Relaxed surfaces of BaPd3Sn2 (P6mm)

Miller indices refer to the conventional cell with roughly a = 6.2 Å, c = 4.2 Å. A slab's termination, or an adsorbate's site, needn't be the most stable one. Unless it was free, the lattice is the bulk crystal's, which may come from another functional.

A (11-21) slab (4 Ba, 12 Pd and 8 Sn atoms), relaxed in r2SCAN with the first 12 atoms held:
24
Lattice="7.4085 0 0 -0.1343 7.4073 0 0 0 24.919" pbc="T T F"
Pd 1.934 1.969 10.369
Sn 4.353 1.918 11.574
Pd 6.828 3.181 11.603
Sn 1.839 4.387 11.574
Pd 3.057 6.885 11.603
Ba 7.222 7.355 12.082
Pd 4.314 4.393 12.837
Sn 6.733 4.342 14.043
Sn 4.219 6.811 14.043
Pd 5.571 1.901 14.072
Pd 1.8 5.604 14.072
Ba 2.328 2.371 14.55
Pd 6.763 6.886 8.812
Sn 6.912 2.05 9.015
Sn 1.924 6.948 9.015
Ba 4.613 4.697 9.156
Pd 4.475 0.714 9.294
Pd 0.632 4.488 9.294
Pd 6.855 6.981 15.287
Pd 4.297 0.563 16.38
Pd 0.485 4.307 16.38
Sn 6.655 1.887 16.64
Sn 1.766 6.688 16.64
Ba 5.093 5.186 17.33

A (11-21) slab with C added as an adsorbate (4 Ba, 1 C, 12 Pd and 8 Sn atoms), relaxed in r2SCAN with the first 12 atoms held:
25
Lattice="7.4085 0 0 -0.1343 7.4073 0 0 0 24.919" pbc="T T F"
Ba 5.093 5.186 6.339
Sn 6.655 1.887 7.029
Sn 1.766 6.688 7.029
Pd 4.297 0.563 7.289
Pd 0.485 4.307 7.289
Pd 6.855 6.981 8.382
Ba 2.328 2.371 9.119
Pd 5.571 1.901 9.597
Sn 6.733 4.342 9.626
Pd 1.8 5.604 9.597
Sn 4.219 6.811 9.626
Pd 4.314 4.393 10.832
Ba 7.175 7.306 11.736
Pd 6.87 3.297 12.006
Pd 3.172 6.929 12.006
Sn 4.381 2.028 12.202
Sn 1.948 4.417 12.202
Pd 1.959 1.994 13.489
Pd 4.987 0.239 14.222
Pd 0.149 4.99 14.222
Sn 6.884 2.459 14.583
Sn 2.334 6.927 14.583
C 6.082 6.193 14.684
Pd 0.099 0.101 15.248
Ba 4.125 4.201 15.226

A (11-21) slab with C added as an adsorbate (4 Ba, 1 C, 12 Pd and 8 Sn atoms), relaxed in r2SCAN with the first 12 atoms held:
25
Lattice="7.4085 0 0 -0.1343 7.4073 0 0 0 24.919" pbc="T T F"
Ba 5.093 5.186 6.339
Sn 6.655 1.887 7.029
Sn 1.766 6.688 7.029
Pd 4.297 0.563 7.289
Pd 0.485 4.307 7.289
Pd 6.855 6.981 8.382
Ba 2.328 2.371 9.119
Pd 5.571 1.901 9.597
Sn 6.733 4.342 9.626
Pd 1.8 5.604 9.597
Sn 4.219 6.811 9.626
Pd 4.314 4.393 10.832
Ba 7.172 7.215 11.859
Sn 4.345 1.936 12.002
Sn 1.836 4.335 11.968
Pd 6.796 3.081 12.05
Pd 3.084 6.847 12.074
Pd 1.961 1.963 13.194
Pd 4.635 0.68 14.247
Pd 0.615 4.35 14.275
Ba 4.177 4.792 14.646
Sn 6.869 2.05 14.755
C 1.272 6.018 14.916
Pd 6.922 6.87 15.014
Sn 2.323 0.489 15.467

A (11-21) slab (4 Ba, 12 Pd and 8 Sn atoms), relaxed in r2SCAN with the first 12 atoms held:
24
Lattice="7.4085 0 0 -0.1343 7.4073 0 0 0 24.919" pbc="T T F"
Ba 5.093 5.186 6.339
Sn 6.655 1.887 7.029
Sn 1.766 6.688 7.029
Pd 4.297 0.563 7.289
Pd 0.485 4.307 7.289
Pd 6.855 6.981 8.382
Ba 2.328 2.371 9.119
Pd 5.571 1.901 9.597
Sn 6.733 4.342 9.626
Pd 1.8 5.604 9.597
Sn 4.219 6.811 9.626
Pd 4.314 4.393 10.832
Ba 7.072 7.202 11.831
Sn 4.349 1.97 12.041
Sn 1.891 4.384 12.041
Pd 6.815 3.169 12.06
Pd 3.045 6.871 12.06
Pd 1.928 1.964 13.23
Pd 4.539 0.739 14.316
Pd 0.657 4.551 14.316
Ba 4.585 4.669 14.572
Sn 6.97 2.096 14.66
Sn 1.969 7.007 14.66
Pd 6.804 6.929 15.002

A (11-21) slab with O added as an adsorbate (4 Ba, 1 O, 12 Pd and 8 Sn atoms), relaxed in r2SCAN with the first 12 atoms held:
25
Lattice="7.4085 0 0 -0.1343 7.4073 0 0 0 24.919" pbc="T T F"
Pd 6.763 6.886 7.562
Sn 6.912 2.05 7.765
Sn 1.924 6.948 7.765
Ba 4.613 4.697 7.906
Pd 4.475 0.714 8.044
Pd 0.632 4.488 8.044
Pd 1.934 1.969 9.119
Sn 4.353 1.918 10.324
Sn 1.839 4.387 10.324
Pd 6.828 3.181 10.353
Pd 3.057 6.885 10.353
Ba 7.222 7.355 10.832
Pd 4.316 4.416 11.45
Pd 5.596 1.826 12.71
Pd 1.648 5.615 12.672
Sn 6.595 4.366 12.816
Sn 4.226 6.757 12.769
Ba 2.724 2.874 14.119
Pd 7.05 7.118 14.194
Pd 4.533 0.565 15.081
Pd 0.3 4.535 15.129
Sn 2.126 6.606 15.224
Sn 6.661 2.101 15.304
O 2.991 4.755 15.777
Ba 5.132 5.397 16.584

A (11-21) slab (4 Ba, 12 Pd and 8 Sn atoms), relaxed in r2SCAN with the first 12 atoms held:
24
Lattice="7.4085 0 0 -0.1343 7.4073 0 0 0 24.919" pbc="T T F"
Pd 6.763 6.886 7.562
Sn 6.912 2.05 7.765
Sn 1.924 6.948 7.765
Ba 4.613 4.697 7.906
Pd 4.475 0.714 8.044
Pd 0.632 4.488 8.044
Pd 1.934 1.969 9.119
Sn 4.353 1.918 10.324
Sn 1.839 4.387 10.324
Pd 6.828 3.181 10.353
Pd 3.057 6.885 10.353
Ba 7.222 7.355 10.832
Pd 4.311 4.39 11.479
Pd 5.563 1.844 12.72
Pd 1.743 5.596 12.721
Sn 6.644 4.367 12.808
Sn 4.246 6.722 12.808
Ba 2.409 2.454 13.532
Pd 6.978 7.106 14.085
Pd 4.386 0.572 15.107
Pd 0.493 4.396 15.107
Sn 6.627 2.024 15.34
Sn 1.903 6.664 15.341
Ba 5.301 5.398 16.252
